Relaxed crystal structures

FeVO3 (Pna21), relaxed in r2SCAN+U:
{"group": "Pna2_1", "cell": {"a": 5.197, "b": 8.675, "c": 9.477}, "sites": [["Fe", "4a", 0.1958, 0.1488, 0], ["Fe", "4a", 0.1823, 0.1508, 0.5919], ["V", "4a", 0.6833, 0.0231, 0.8055], ["V", "4a", 0.8083, 0.1639, 0.3097], ["O", "4a", 0.9581, 0.3356, 0.4255], ["O", "4a", 0.5058, 0.4834, 0.435], ["O", "4a", 0.6561, 0.9991, 0.2083], ["O", "4a", 0.156, 0.1611, 0.2003], ["O", "4a", 0.8355, 0.165, 0.6736], ["O", "4a", 0.5342, 0.1688, 0.9406]]}

Co2VO4 (Cm), relaxed in r2SCAN+U:
{"group": "Cm", "cell": {"a": 10.289, "b": 5.859, "c": 5.934, "beta": 124.28}, "sites": [["Co", "2a", 0, 0, 0], ["Co", "2a", 0.361, 0, 0.6015], ["Co", "4b", 0.1143, 0.2476, 0.6002], ["V", "2a", 0.3577, 0, 0.0755], ["V", "2a", 0.7349, 0, 0.2108], ["O", "2a", 0.1283, 0, 0.3877], ["O", "2a", 0.1357, 0, 0.868], ["O", "2a", 0.6009, 0, 0.3212], ["O", "2a", 0.6062, 0, 0.8404], ["O", "4b", 0.3596, 0.2333, 0.867], ["O", "4b", 0.3614, 0.2464, 0.3341]]}

Mn2VO4 (Cm), relaxed in r2SCAN+U:
{"group": "Cm", "cell": {"a": 10.449, "b": 6.058, "c": 6.1, "beta": 125.63}, "sites": [["Mn", "2a", 0, 0, 0], ["Mn", "2a", 0.3727, 0, 0.1356], ["Mn", "4b", 0.1281, 0.2453, 0.6371], ["V", "2a", 0.3767, 0, 0.6452], ["V", "2a", 0.7552, 0, 0.2849], ["O", "2a", 0.1281, 0, 0.8461], ["O", "2a", 0.14, 0, 0.3978], ["O", "2a", 0.6266, 0, 0.913], ["O", "2a", 0.6294, 0, 0.4253], ["O", "4b", 0.3593, 0.2272, 0.8522], ["O", "4b", 0.3913, 0.2378, 0.4221]]}

Fe7V3O16 (Cm), relaxed in r2SCAN+U:
{"group": "Cm", "cell": {"a": 10.21, "b": 5.927, "c": 9.213, "beta": 90.05}, "sites": [["Fe", "2a", 0, 0, 0], ["Fe", "2a", 0.1706, 0, 0.6837], ["Fe", "2a", 0.4954, 0, 0.1832], ["Fe", "4b", 0.2534, 0.2492, 0.1783], ["Fe", "4b", 0.4124, 0.2492, 0.679], ["V", "2a", 0.0049, 0, 0.3862], ["V", "2a", 0.6612, 0, 0.8882], ["V", "2a", 0.6658, 0, 0.5031], ["O", "2a", 0.1532, 0, 0.2916], ["O", "2a", 0.3317, 0, 0.0768], ["O", "2a", 0.3339, 0, 0.5774], ["O", "2a", 0.5136, 0, 0.7911], ["O", "2a", 0.6664, 0, 0.2971], ["O", "2a", 0.8158, 0, 0.0419], ["O", "2a", 0.8505, 0, 0.5412], ["O", "2a", 0.9995, 0, 0.796], ["O", "4b", 0.075, 0.2265, 0.5445], ["O", "4b", 0.0907, 0.2728, 0.0457], ["O", "4b", 0.2447, 0.2694, 0.7868], ["O", "4b", 0.4208, 0.2682, 0.2873]]}

Fe7V3O16 (P1), relaxed in r2SCAN+U:
{"group": "P1", "cell": {"a": 5.889, "b": 5.931, "c": 9.19, "alpha": 89.3, "beta": 88.77, "gamma": 60.33}, "sites": [["Fe", "1a", 0, 0, 0], ["Fe", "1a", 0.0008, 0.4984, 0.8197], ["Fe", "1a", 0.3279, 0.331, 0.4999], ["Fe", "1a", 0.5053, 0.9967, 0.821], ["Fe", "1a", 0.5115, 0.5048, 0.8145], ["Fe", "1a", 0.8241, 0.3312, 0.3271], ["Fe", "1a", 0.8394, 0.8283, 0.3344], ["V", "1a", 0.0112, 0.9951, 0.6101], ["V", "1a", 0.3184, 0.349, 0.1073], ["V", "1a", 0.352, 0.8259, 0.3106], ["O", "1a", 0.0075, 0.9881, 0.2063], ["O", "1a", 0.0334, 0.4804, 0.2102], ["O", "1a", 0.1525, 0.1296, 0.4497], ["O", "1a", 0.1632, 0.7037, 0.4492], ["O", "1a", 0.1829, 0.1843, 0.9603], ["O", "1a", 0.1862, 0.6362, 0.9597], ["O", "1a", 0.3209, 0.848, 0.7126], ["O", "1a", 0.3414, 0.3358, 0.7134], ["O", "1a", 0.4772, 0.0099, 0.2179], ["O", "1a", 0.4907, 0.4955, 0.2151], ["O", "1a", 0.6341, 0.1836, 0.9623], ["O", "1a", 0.6645, 0.6608, 0.4221], ["O", "1a", 0.6703, 0.6682, 0.923], ["O", "1a", 0.7107, 0.1349, 0.4554], ["O", "1a", 0.8573, 0.3093, 0.7114], ["O", "1a", 0.8572, 0.8461, 0.7097]]}

Fe9V3O16 (P1), relaxed in r2SCAN+U:
{"group": "P1", "cell": {"a": 5.955, "b": 5.972, "c": 10.423, "alpha": 106.48, "beta": 90.06, "gamma": 119.82}, "sites": [["Fe", "1a", 0, 0, 0], ["Fe", "1a", 0.0007, 0.4891, 0.001], ["Fe", "1a", 0.0636, 0.1229, 0.6904], ["Fe", "1a", 0.2436, 0.4869, 0.2445], ["Fe", "1a", 0.4894, 0.4924, 0.0001], ["Fe", "1a", 0.4958, 0.4902, 0.4993], ["Fe", "1a", 0.5011, 0.0019, 0.499], ["Fe", "1a", 0.5582, 0.1173, 0.1877], ["Fe", "1a", 0.9897, 0.491, 0.5003], ["V", "1a", 0.4332, 0.8677, 0.8074], ["V", "1a", 0.7491, 0.4929, 0.7447], ["V", "1a", 0.9332, 0.8636, 0.312], ["O", "1a", 0.1084, 0.2172, 0.3716], ["O", "1a", 0.1172, 0.7441, 0.3683], ["O", "1a", 0.1195, 0.7326, 0.8704], ["O", "1a", 0.1245, 0.244, 0.8775], ["O", "1a", 0.3556, 0.2411, 0.1259], ["O", "1a", 0.3677, 0.7537, 0.6217], ["O", "1a", 0.3762, 0.7349, 0.1219], ["O", "1a", 0.3879, 0.2629, 0.6241], ["O", "1a", 0.6137, 0.2442, 0.8624], ["O", "1a", 0.6261, 0.7405, 0.8664], ["O", "1a", 0.6308, 0.2432, 0.3815], ["O", "1a", 0.6371, 0.7415, 0.3752], ["O", "1a", 0.8644, 0.2568, 0.6315], ["O", "1a", 0.864, 0.7308, 0.6317], ["O", "1a", 0.8729, 0.751, 0.1371], ["O", "1a", 0.8737, 0.2525, 0.1192]]}

Co2VO4 (Pmn21), relaxed in r2SCAN+U:
{"group": "Pmn2_1", "cell": {"a": 5.882, "b": 5.953, "c": 8.451}, "sites": [["Co", "2a", 0, 0.7434, 0.374], ["Co", "2a", 0, 0.5005, 0.0084], ["Co", "4b", 0.2473, 0.2507, 0.2516], ["V", "2a", 0, 0.0157, 0.0132], ["V", "2a", 0, 0.2481, 0.6322], ["O", "2a", 0, 0.9997, 0.7697], ["O", "2a", 0, 0.4889, 0.7558], ["O", "4b", 0.2523, 0.2339, 0.5049], ["O", "2a", 0, -0.0014, 0.2278], ["O", "2a", 0, 0.4778, 0.2462], ["O", "4b", 0.271, 0.7644, 0.5068]]}

Fe3V2O8 (Cmc21), relaxed in r2SCAN+U:
{"group": "Cmc2_1", "cell": {"a": 5.955, "b": 10.094, "c": 9.384}, "sites": [["Fe", "4a", 0, 0.1659, 0], ["Fe", "4a", 0, 0.1665, 0.4024], ["Fe", "4a", 0, 0.3366, 0.6688], ["V", "8b", 0.2392, 0.4211, 0.1888], ["O", "4a", 0, 0.0172, 0.555], ["O", "4a", 0, 0.1708, 0.794], ["O", "4a", 0, 0.3289, 0.2782], ["O", "4a", 0, 0.488, 0.0733], ["O", "8b", 0.2345, 0.246, 0.556], ["O", "8b", 0.2528, 0.4314, 0.7807]]}

Fe3V2O8 (Cmc21), relaxed in HSE06:
{"group": "Cmc2_1", "cell": {"a": 5.934, "b": 10.028, "c": 9.266}, "sites": [["Fe", "4a", 0, 0.1702, 0], ["Fe", "4a", 0, 0.1612, 0.3963], ["Fe", "4a", 0, 0.3421, 0.6777], ["V", "8b", 0.2411, 0.4185, 0.1863], ["O", "4a", 0, 0.0144, 0.5521], ["O", "4a", 0, 0.1714, 0.7966], ["O", "4a", 0, 0.327, 0.28], ["O", "4a", 0, 0.4927, 0.0748], ["O", "8b", 0.2271, 0.2415, 0.5509], ["O", "8b", 0.2597, 0.4232, 0.7858]]}

Fe3V2O8 (P-1), relaxed in r2SCAN+U:
{"group": "P-1", "cell": {"a": 5.653, "b": 7.002, "c": 7.742, "alpha": 85.23, "beta": 110.93, "gamma": 108.64}, "sites": [["Fe", "2i", 0.2995, 0.1294, 0.1117], ["Fe", "2i", 0.2926, 0.6278, 0.1133], ["Fe", "1f", 0.5, 0, 0.5], ["Fe", "1h", 0.5, 0.5, 0.5], ["V", "2i", 0.9588, 0.223, 0.2622], ["V", "2i", 0.9607, 0.7197, 0.2865], ["O", "2i", 0.6397, 0.7481, 0.1028], ["O", "2i", 0.1308, 0.0077, 0.3241], ["O", "2i", 0.6584, 0.2789, 0.6246], ["O", "2i", 0.0993, 0.52, 0.8521], ["O", "2i", 0.8581, 0.6569, 0.4718], ["O", "2i", 0.37, 0.8918, 0.7113], ["O", "2i", 0.8754, 0.1519, 0.9878], ["O", "2i", 0.3366, 0.3787, 0.2464]]}
